Relaxed crystal structures

K2HgSnPo4 (I-42m), relaxed in r2SCAN+rVV10:
{"group": "I-42m", "cell": {"a": 8.77, "c": 7.449}, "sites": [["K", "4c", 0, 0.5, 0], ["Hg", "2a", 0, 0, 0], ["Sn", "2b", 0, 0, 0.5], ["Po", "8i", 0.1826, 0.1826, 0.2602]]}

Cs2CaSnPo4 (I-42m), relaxed in r2SCAN+rVV10:
{"group": "I-42m", "cell": {"a": 9.318, "c": 7.87}, "sites": [["Cs", "4c", 0, 0.5, 0], ["Ca", "2a", 0, 0, 0], ["Sn", "2b", 0, 0, 0.5], ["Po", "8i", 0.174, 0.174, 0.2774]]}
